Relaxed structures: F-43m CdS(110) on R-3m KSmS2(10-14)

3 cells of CdS(110) on 2 of KSmS2(10-14), with [1-10] along [1-210]; the film is strained by −0.7% and −1.1% in the plane and +1.0% along its normal. The learned potential PET-MAD placed the film on the substrate, for up to three pairs of terminations. DFT then relaxed up to 6 Å on each side of the interface, with the rest of the substrate held and the rest of the film rigid, and the same atoms of each slab alone.

The interface (33 Cd, 14 K, 61 S and 14 Sm atoms), relaxed in r2SCAN+rVV10:
122
Lattice="4.1143 0 0 0 17.3967 0 0 0 56" pbc="T T F"
K 0.004 5.795 7.288
S 2.059 8.332 7.265
K 0.004 14.493 7.288
S 2.059 17.031 7.265
Sm 0 1.358 7.638
S 2.057 3.274 7.612
Sm 0 10.056 7.638
S 2.057 11.972 7.612
S 4.114 1.486 10.27
K 2.057 7.685 10.343
S 4.114 10.185 10.27
K 2.057 16.383 10.343
Sm 2.057 3.388 10.353
Sm 2.057 12.087 10.353
S 4.113 5.24 10.534
S 4.113 13.938 10.534
S 2.057 3.343 13.116
S 2.057 12.041 13.116
K 0 0.914 13.282
Sm 0 5.263 13.282
K 0 9.612 13.282
Sm 0 13.962 13.282
S 2.057 7.184 13.447
S 2.057 15.882 13.447
S 0 5.289 16.101
S 0 13.987 16.101
K 2.057 2.86 16.267
Sm 2.057 7.209 16.267
K 2.057 11.559 16.267
Sm 2.057 15.908 16.267
S 0 0.431 16.432
S 0 9.13 16.432
S 2.057 7.235 19.085
S 2.057 15.933 19.085
Sm 0 0.457 19.251
K 0 4.806 19.251
Sm 0 9.155 19.251
K 0 13.505 19.251
S 2.057 2.377 19.417
S 2.057 11.076 19.417
S 0 0.433 22.023
S 0.001 9.166 22.084
Sm 2.057 2.336 22.181
K 2.058 15.467 22.169
S 0 4.287 22.349
K 2.058 6.663 22.256
Sm 2.058 11.09 22.278
S 0.001 12.985 22.429
S 2.056 2.257 24.872
Sm 4.113 4.089 25.131
K 4.107 8.386 25.095
S 2.058 11.227 25.214
Sm 0.001 13.211 25.239
S 2.058 15.134 25.191
K 0 0.093 25.388
S 2.056 5.945 25.586
S 4.114 3.177 27.792
Cd 2.062 10.312 27.805
Cd 2.058 15.347 27.832
Cd 2.057 4.69 27.898
S 0.004 8.923 27.917
S 0.001 13.919 27.955
S 2.058 17.292 29.52
Cd 0 1.46 29.666
Cd 0.002 7.413 29.868
S 2.059 5.954 30.024
S 2.059 11.558 30.02
Cd 0.002 12.92 30.269
Cd 2.058 16.108 31.833
S 0.002 2.786 31.858
Cd 2.059 4.309 31.959
S 0.001 8.689 32.04
Cd 2.058 10.079 32.028
S 0.001 14.641 32.052
Cd 0.002 1.452 34.05
S 2.058 5.778 34.048
Cd 0.002 7.251 34.05
S 2.058 11.577 34.048
Cd 0.002 13.05 34.05
S 2.058 17.375 34.048
S 0.001 2.878 36.142
Cd 2.059 4.351 36.144
S 0.001 8.677 36.142
Cd 2.059 10.15 36.144
S 0.001 14.476 36.142
Cd 2.059 15.949 36.144
Cd 0.002 1.452 38.237
S 2.058 5.778 38.236
Cd 0.002 7.251 38.237
S 2.058 11.577 38.236
Cd 0.002 13.05 38.237
S 2.058 17.375 38.236
S 0.001 2.878 40.33
Cd 2.059 4.351 40.331
S 0.001 8.677 40.33
Cd 2.059 10.15 40.331
S 0.001 14.476 40.33
Cd 2.059 15.949 40.331
Cd 0.002 1.452 42.425
S 2.058 5.778 42.424
Cd 0.002 7.251 42.425
S 2.058 11.577 42.424
Cd 0.002 13.05 42.425
S 2.058 17.375 42.424
S 0.002 2.835 44.549
Cd 2.059 4.306 44.46
S 0.002 8.633 44.549
Cd 2.059 10.105 44.46
S 0.002 14.432 44.549
Cd 2.059 15.903 44.46
S 2.06 5.765 46.538
S 2.06 11.564 46.538
S 2.06 17.363 46.538
Cd 0.004 1.432 46.716
Cd 0.004 7.231 46.716
Cd 0.004 13.03 46.716
Cd 2.061 3.916 48.188
Cd 2.061 9.715 48.188
Cd 2.061 15.514 48.188
S 0.004 2.752 48.844
S 0.004 8.551 48.844
S 0.004 14.35 48.844

The strained slab of F-43m CdS(110) alone (33 Cd and 33 S atoms), relaxed in r2SCAN+rVV10:
66
Lattice="4.1143 0 0 0 17.3967 0 0 0 34.56" pbc="T T F"
S 0.002 2.74 6.673
S 0.002 8.539 6.673
S 0.002 14.338 6.673
Cd 2.059 3.904 7.328
Cd 2.059 9.703 7.328
Cd 2.059 15.502 7.328
Cd 0.001 1.42 8.802
Cd 0.001 7.219 8.802
Cd 0.001 13.018 8.802
S 2.058 5.753 8.978
S 2.058 11.552 8.978
S 2.058 17.351 8.978
S 4.114 2.822 10.969
S 4.114 8.621 10.969
S 4.114 14.42 10.969
Cd 2.057 4.293 11.055
Cd 2.057 10.092 11.055
Cd 2.057 15.891 11.055
Cd 4.114 1.44 13.093
S 2.056 5.766 13.091
Cd 4.114 7.239 13.093
S 2.056 11.565 13.091
Cd 4.114 13.038 13.093
S 2.056 17.364 13.091
S 4.113 2.867 15.185
Cd 2.056 4.34 15.187
S 4.113 8.665 15.185
Cd 2.056 10.138 15.187
S 4.113 14.464 15.185
Cd 2.056 15.937 15.187
Cd 4.114 1.44 17.281
S 2.056 5.766 17.279
Cd 4.114 7.239 17.281
S 2.056 11.565 17.279
Cd 4.114 13.038 17.281
S 2.056 17.364 17.279
S 4.113 2.867 19.373
Cd 2.056 4.34 19.374
S 4.113 8.665 19.373
Cd 2.056 10.138 19.374
S 4.113 14.464 19.373
Cd 2.056 15.937 19.374
Cd 4.114 1.44 21.468
S 2.056 5.766 21.467
Cd 4.114 7.239 21.468
S 2.056 11.565 21.467
Cd 4.114 13.038 21.468
S 2.056 17.364 21.467
Cd 2.057 4.294 23.504
Cd 2.057 10.093 23.504
Cd 2.057 15.892 23.504
S 0 2.823 23.592
S 0 8.622 23.592
S 0 14.421 23.592
S 2.058 5.753 25.581
S 2.058 11.552 25.581
S 2.058 17.351 25.581
Cd 0.001 1.42 25.759
Cd 0.001 7.219 25.759
Cd 0.001 13.018 25.759
Cd 2.059 3.904 27.232
Cd 2.059 9.703 27.232
Cd 2.059 15.502 27.232
S 0.002 2.74 27.887
S 0.002 8.539 27.887
S 0.002 14.338 27.887
